Relaxed surfaces of YCoSi2 (Cmcm)

Miller indices refer to the conventional cell with roughly a = 4.0 Å, b = 16.3 Å, c = 4.0 Å. A slab's termination, or an adsorbate's site, needn't be the most stable one. Unless it was free, the lattice is the bulk crystal's, which may come from another functional.

A (131) slab with N added as an adsorbate (Co6NSi12Y6), relaxed in RPBE with the first 13 atoms held:
25
Lattice="5.71 0 0 1.377 9.2193 0 0 0 21.8163" pbc="T T F"
Co 5.027 4.016 6.743
Si 6.451 8.102 6.839
Y 2.103 5.324 7.085
Si 0.952 2.563 7.22
Si 3.378 2.593 7.21
Si 4.97 6.233 7.227
Y 3.557 9.05 7.338
Co 5.016 1.041 7.674
Co 2.188 2.953 9.164
Si 3.623 6.804 9.27
Y 5.041 4.029 9.469
Si 0.675 1.291 9.65
Si 3.725 1.298 9.667
Y 6.463 7.788 9.825
Si 2.182 5.045 10.002
Co 3.607 8.85 10.19
Co 4.971 1.265 11.626
Y 1.849 2.747 11.955
Si 1.103 5.8 12.133
Si 2.377 9.104 12.127
N 5.652 4.49 12.165
Y 3.918 6.269 12.219
Si 4.683 9.142 12.285
Si 4.606 3.193 12.614
Co 6.408 7.85 12.705
